Relaxed crystal structures

LaMgNiN3 (P4/nmm), relaxed in r2SCAN:
{"group": "P4/nmm", "origin": 2, "cell": {"a": 3.691, "c": 11.803}, "sites": [["La", "2c", 0.25, 0.25, 0.2701], ["Mg", "2a", 0.75, 0.25, 0], ["Ni", "2b", 0.75, 0.25, 0.5], ["N", "2c", 0.25, 0.25, 0.0798], ["N", "2c", 0.25, 0.25, 0.5874], ["N", "2c", 0.25, 0.25, 0.7033]]}

LaMgNiN3 (Pmmn), relaxed in r2SCAN:
{"group": "Pmmn", "origin": 2, "cell": {"a": 3.965, "b": 3.741, "c": 11.017}, "sites": [["Mg", "2b", 0.75, 0.25, 0.0372], ["N", "2a", 0.25, 0.25, 0.0602], ["Ni", "2a", 0.25, 0.25, 0.2242], ["N", "2a", 0.25, 0.25, 0.3966], ["La", "2a", 0.25, 0.25, 0.6208], ["N", "2b", 0.75, 0.25, 0.2318]]}

LaMgNiN3 (P21/m), relaxed in r2SCAN:
{"group": "P2_1/m", "cell": {"a": 3.731, "b": 3.865, "c": 12.846, "beta": 91.7}, "sites": [["La", "2e", 0.2428, 0.25, 0.1168], ["Mg", "2e", 0.7493, 0.25, 0.49], ["Ni", "2e", 0.2796, 0.25, 0.6954], ["N", "2e", 0.2124, 0.25, 0.9298], ["N", "2e", 0.2561, 0.25, 0.5598], ["N", "2e", 0.2906, 0.25, 0.8293]]}

LaMgNiN2 (Pmmn), relaxed in r2SCAN:
{"group": "Pmmn", "origin": 2, "cell": {"a": 3.838, "b": 3.914, "c": 10.663}, "sites": [["La", "2a", 0.25, 0.25, 0.1228], ["Mg", "2b", 0.25, 0.75, 0.5058], ["Ni", "2a", 0.25, 0.25, 0.7332], ["N", "2a", 0.25, 0.25, 0.5693], ["N", "2a", 0.25, 0.25, 0.9032]]}

LaMgNiN3 (I4mm), relaxed in r2SCAN:
{"group": "I4mm", "cell": {"a": 3.822, "c": 29.49}, "sites": [["Mg", "4b", 0, 0.5, 0], ["N", "2a", 0, 0, 0.0288], ["Ni", "2a", 0, 0, 0.0872], ["N", "2a", 0, 0, 0.1478], ["La", "2a", 0, 0, 0.2321], ["N", "2a", 0, 0, 0.3221], ["N", "2a", 0, 0, 0.3606], ["Ni", "2a", 0, 0, 0.4173], ["N", "2a", 0, 0, 0.4771], ["La", "2a", 0, 0, 0.6423], ["N", "2a", 0, 0, 0.7191]]}

LaMgNiN3 (P4mm), relaxed in r2SCAN:
{"group": "P4mm", "cell": {"a": 3.848, "c": 28.238}, "sites": [["Mg", "2c", 0.5, 0, 0], ["Mg", "2c", 0.5, 0, 0.3812], ["N", "1a", 0, 0, 0.0295], ["Ni", "1a", 0, 0, 0.0905], ["N", "1a", 0, 0, 0.1543], ["La", "1a", 0, 0, 0.2384], ["La", "1b", 0.5, 0.5, 0.145], ["N", "1b", 0.5, 0.5, 0.2279], ["Ni", "1b", 0.5, 0.5, 0.2923], ["N", "1b", 0.5, 0.5, 0.3541], ["N", "1a", 0, 0, 0.4076], ["Ni", "1a", 0, 0, 0.4697], ["N", "1a", 0, 0, 0.5341], ["La", "1a", 0, 0, 0.6169], ["La", "1b", 0.5, 0.5, 0.5262], ["N", "1b", 0.5, 0.5, 0.6076], ["N", "1a", 0, 0, 0.7236], ["N", "1a", 0, 0, 0.7624], ["N", "1b", 0.5, 0.5, 0.8125], ["N", "1b", 0.5, 0.5, 0.8521], ["Ni", "1b", 0.5, 0.5, 0.9132], ["N", "1b", 0.5, 0.5, 0.9759]]}

LaMgNiN3 (P21/m), relaxed in r2SCAN:
{"group": "P2_1/m", "cell": {"a": 3.82, "b": 3.898, "c": 84.468, "beta": 90.29}, "sites": [["La", "2e", 0.2483, 0.25, 0.9845], ["La", "2e", 0.2626, 0.25, 0.1112], ["La", "2e", 0.2775, 0.25, 0.2378], ["La", "2e", 0.7662, 0.75, 0.1422], ["La", "2e", 0.7812, 0.75, 0.2689], ["La", "2e", 0.3279, 0.25, 0.365], ["Mg", "2e", 0.7572, 0.25, 0.0641], ["Mg", "2e", 0.257, 0.75, 0.0626], ["Mg", "2e", 0.772, 0.25, 0.1908], ["Mg", "2e", 0.2718, 0.75, 0.1892], ["Mg", "2e", 0.7863, 0.25, 0.3176], ["Mg", "2e", 0.2865, 0.75, 0.3159], ["Ni", "2e", 0.2538, 0.25, 0.0338], ["Ni", "2e", 0.2682, 0.25, 0.1605], ["Ni", "2e", 0.2831, 0.25, 0.2871], ["Ni", "2e", 0.7605, 0.75, 0.0929], ["Ni", "2e", 0.7756, 0.75, 0.2196], ["Ni", "2e", 0.8495, 0.75, 0.3463], ["N", "2e", 0.2514, 0.25, 0.0123], ["N", "2e", 0.2561, 0.25, 0.0545], ["N", "2e", 0.2657, 0.25, 0.139], ["N", "2e", 0.2709, 0.25, 0.1812], ["N", "2e", 0.2807, 0.25, 0.2657], ["N", "2e", 0.2849, 0.25, 0.3078], ["N", "2e", 0.7581, 0.75, 0.0722], ["N", "2e", 0.763, 0.75, 0.1144], ["N", "2e", 0.7729, 0.75, 0.1989], ["N", "2e", 0.7781, 0.75, 0.2411], ["N", "2e", 0.785, 0.75, 0.3257], ["N", "2e", 0.941, 0.75, 0.3673], ["N", "2e", 0.2606, 0.25, 0.398], ["N", "2e", 0.2316, 0.25, 0.4109], ["N", "2e", -0.3027, 0.75, 0.4367], ["N", "2e", 0.5647, 0.75, 0.4481], ["N", "2e", 1.0679, 0.25, 0.4747], ["N", "2e", 1.2093, 0.25, 0.486]]}

LaMgNiN3 (Cm), relaxed in r2SCAN:
{"group": "Cm", "cell": {"a": 5.633, "b": 5.459, "c": 11.367, "beta": 89.58}, "sites": [["Mg", "4b", 0.25, 0.2519, 0], ["N", "2a", 0.0026, 0, 0.0673], ["Ni", "2a", 0.0505, 0, 0.234], ["N", "2a", 0.0166, 0, 0.421], ["La", "2a", 0.0472, 0, 0.6334], ["La", "2a", 0.5845, 0, 0.4116], ["N", "2a", 0.5757, 0, 0.6185], ["Ni", "2a", 0.5471, 0, 0.7767], ["N", "2a", 0.4981, 0, 0.9267], ["N", "2a", 0.3573, 0, 0.2186], ["N", "2a", 0.5354, 0, 0.1685]]}

LaMgNiN3 (P-1), relaxed in r2SCAN:
{"group": "P-1", "cell": {"a": 6.369, "b": 7.036, "c": 17.016, "alpha": 89.44, "beta": 80.08, "gamma": 75.88}, "sites": [["La", "2i", 0.067, 0.4795, 0.133], ["La", "2i", 0.0741, 0.9801, 0.134], ["La", "2i", 0.2409, 0.1914, 0.673], ["La", "2i", 0.3128, 0.6839, 0.6905], ["Mg", "2i", 0.409, 0.1498, 0.9545], ["Mg", "2i", 0.4163, 0.6446, 0.9498], ["Mg", "2i", 0.4457, 0.9048, 0.8287], ["Mg", "2i", 0.4498, 0.3805, 0.8265], ["Ni", "2i", 0.1842, 0.23, 0.2845], ["Ni", "2i", 0.2263, 0.5677, 0.2871], ["Ni", "2i", 0.2793, 0.8996, 0.2905], ["Ni", "2i", 0.3118, 0.6762, 0.416], ["N", "2i", 0.0083, 0.0441, 0.2809], ["N", "2i", 0.0097, 0.5235, 0.7186], ["N", "2i", 0.2232, 0.1967, 0.8613], ["N", "2i", 0.2552, 0.3901, 0.5315], ["N", "2i", 0.2487, 0.6891, 0.8497], ["N", "2i", 0.2691, 0.9529, 0.5418], ["N", "2i", 0.268, 0.4813, 0.4765], ["N", "2i", 0.2729, 0.8695, 0.4848], ["N", "2i", 0.3722, 0.1502, 0.0775], ["N", "2i", 0.3729, 0.6539, 0.0764], ["N", "2i", 0.4563, 0.0795, 0.2958], ["N", "2i", 0.464, 0.6556, 0.3041]]}
